Relaxed structures from a DFT study of C2H5 adsorbed on Ir(111)

They can include metastable forms and reference structures, such as a clean host or a free molecule. Learned potentials proposed many of the starting structures, and made any amorphous part.

A slab (C2H5Ir96), relaxed in rev-vdW-DF2 with the first 64 atoms held:
103
Lattice="10.9144 0 0 -5.4572 9.4522 0 0 0 27.5" pbc="T T F"
Ir 1.364 0.788 6
Ir 4.093 0.788 6
Ir 6.822 0.788 6
Ir 9.55 0.788 6
Ir 0 3.151 6
Ir 2.729 3.151 6
Ir 5.457 3.151 6
Ir 8.186 3.151 6
Ir -1.364 5.514 6
Ir 1.364 5.514 6
Ir 4.093 5.514 6
Ir 6.822 5.514 6
Ir -2.729 7.877 6
Ir 0 7.877 6
Ir 2.729 7.877 6
Ir 5.457 7.877 6
Ir 0 0 8.228
Ir 2.729 0 8.228
Ir 5.457 0 8.228
Ir 8.186 0 8.228
Ir -1.364 2.363 8.228
Ir 1.364 2.363 8.228
Ir 4.093 2.363 8.228
Ir 6.822 2.363 8.228
Ir -2.729 4.726 8.228
Ir 0 4.726 8.228
Ir 2.729 4.726 8.228
Ir 5.457 4.726 8.228
Ir -4.093 7.089 8.228
Ir -1.364 7.089 8.228
Ir 1.364 7.089 8.228
Ir 4.093 7.089 8.228
Ir 0 1.575 10.456
Ir 2.729 1.575 10.456
Ir 5.457 1.575 10.456
Ir 8.186 1.575 10.456
Ir -1.364 3.938 10.456
Ir 1.364 3.938 10.456
Ir 4.093 3.938 10.456
Ir 6.822 3.938 10.456
Ir -2.729 6.301 10.456
Ir 0 6.301 10.456
Ir 2.729 6.301 10.456
Ir 5.457 6.301 10.456
Ir -4.093 8.665 10.456
Ir -1.364 8.665 10.456
Ir 1.364 8.665 10.456
Ir 4.093 8.665 10.456
Ir 1.364 0.788 12.684
Ir 4.093 0.788 12.684
Ir 6.822 0.788 12.684
Ir 9.55 0.788 12.684
Ir 0 3.151 12.684
Ir 2.729 3.151 12.684
Ir 5.457 3.151 12.684
Ir 8.186 3.151 12.684
Ir -1.364 5.514 12.684
Ir 1.364 5.514 12.684
Ir 4.093 5.514 12.684
Ir 6.822 5.514 12.684
Ir -2.729 7.877 12.684
Ir 0 7.877 12.684
Ir 2.729 7.877 12.684
Ir 5.457 7.877 12.684
Ir -1.361 2.36 14.9
Ir 1.369 2.36 14.899
Ir 4.101 2.365 14.901
Ir 6.823 2.364 14.902
Ir 0.004 4.724 14.9
Ir 2.739 4.726 14.898
Ir 5.462 4.738 14.919
Ir 8.184 4.726 14.899
Ir -1.365 7.086 14.904
Ir 1.372 7.088 14.904
Ir 4.108 7.08 14.918
Ir 6.813 7.078 14.916
Ir -5.453 9.443 14.899
Ir -2.727 9.443 14.903
Ir 2.734 9.445 14.904
Ir 0.004 9.45 14.898
Ir 0.012 1.571 17.081
Ir 2.742 1.569 17.087
Ir 5.469 1.568 17.082
Ir 8.198 1.567 17.084
Ir -1.352 3.93 17.083
Ir 1.376 3.93 17.082
Ir 4.094 3.923 17.076
Ir 6.844 3.918 17.078
Ir -2.702 6.289 17.078
Ir 0.014 6.294 17.084
Ir 2.728 6.29 17.078
Ir -4.082 8.672 17.077
Ir -1.352 8.658 17.081
Ir 1.373 8.659 17.083
Ir 4.101 8.671 17.079
Ir 5.474 6.296 17.221
C 5.462 6.269 19.356
H 5.406 5.207 19.639
H 4.513 6.744 19.647
H -3.313 6.481 19.76
H -4.21 8.02 19.774
C 6.638 6.948 20.031
H 6.536 6.877 21.131

A slab (C2H5Ir96), relaxed in rev-vdW-DF2 with the first 64 atoms held:
103
Lattice="10.9144 0 0 -5.4572 9.4522 0 0 0 27.5" pbc="T T F"
Ir 1.364 0.788 6
Ir 4.093 0.788 6
Ir 6.822 0.788 6
Ir 9.55 0.788 6
Ir 0 3.151 6
Ir 2.729 3.151 6
Ir 5.457 3.151 6
Ir 8.186 3.151 6
Ir -1.364 5.514 6
Ir 1.364 5.514 6
Ir 4.093 5.514 6
Ir 6.822 5.514 6
Ir -2.729 7.877 6
Ir 0 7.877 6
Ir 2.729 7.877 6
Ir 5.457 7.877 6
Ir 0 0 8.228
Ir 2.729 0 8.228
Ir 5.457 0 8.228
Ir 8.186 0 8.228
Ir -1.364 2.363 8.228
Ir 1.364 2.363 8.228
Ir 4.093 2.363 8.228
Ir 6.822 2.363 8.228
Ir -2.729 4.726 8.228
Ir 0 4.726 8.228
Ir 2.729 4.726 8.228
Ir 5.457 4.726 8.228
Ir -4.093 7.089 8.228
Ir -1.364 7.089 8.228
Ir 1.364 7.089 8.228
Ir 4.093 7.089 8.228
Ir 0 1.575 10.456
Ir 2.729 1.575 10.456
Ir 5.457 1.575 10.456
Ir 8.186 1.575 10.456
Ir -1.364 3.938 10.456
Ir 1.364 3.938 10.456
Ir 4.093 3.938 10.456
Ir 6.822 3.938 10.456
Ir -2.729 6.301 10.456
Ir 0 6.301 10.456
Ir 2.729 6.301 10.456
Ir 5.457 6.301 10.456
Ir -4.093 8.665 10.456
Ir -1.364 8.665 10.456
Ir 1.364 8.665 10.456
Ir 4.093 8.665 10.456
Ir 1.364 0.788 12.684
Ir 4.093 0.788 12.684
Ir 6.822 0.788 12.684
Ir 9.55 0.788 12.684
Ir 0 3.151 12.684
Ir 2.729 3.151 12.684
Ir 5.457 3.151 12.684
Ir 8.186 3.151 12.684
Ir -1.364 5.514 12.684
Ir 1.364 5.514 12.684
Ir 4.093 5.514 12.684
Ir 6.822 5.514 12.684
Ir -2.729 7.877 12.684
Ir 0 7.877 12.684
Ir 2.729 7.877 12.684
Ir 5.457 7.877 12.684
Ir 2.739 0 14.898
Ir 5.462 0.012 14.919
Ir 8.184 0 14.898
Ir 1.372 2.362 14.904
Ir 4.108 2.354 14.918
Ir 6.813 2.352 14.916
Ir 9.549 2.36 14.904
Ir 0.004 4.724 14.898
Ir 2.734 4.719 14.904
Ir 5.461 4.717 14.899
Ir 8.187 4.717 14.903
Ir -4.088 7.086 14.899
Ir -1.356 7.091 14.901
Ir 1.366 7.09 14.902
Ir 4.096 7.086 14.9
Ir -5.453 9.45 14.9
Ir 0.013 1.568 17.084
Ir 2.728 1.565 17.078
Ir 8.212 1.563 17.078
Ir -1.352 3.932 17.081
Ir 1.373 3.933 17.083
Ir 4.1 3.946 17.079
Ir 6.832 3.946 17.077
Ir -2.716 6.295 17.086
Ir 0.011 6.294 17.082
Ir 2.741 6.294 17.084
Ir 5.47 6.298 17.081
Ir -1.364 8.65 17.076
Ir 1.387 8.645 17.078
Ir -4.081 8.656 17.082
Ir 4.105 8.656 17.083
Ir 5.473 1.57 17.222
C 5.455 1.546 19.357
H 5.413 0.483 19.641
H 4.5 2.009 19.649
H 7.59 1.778 19.767
H 6.681 3.311 19.767
C 6.622 2.24 20.032
H 6.514 2.178 21.131
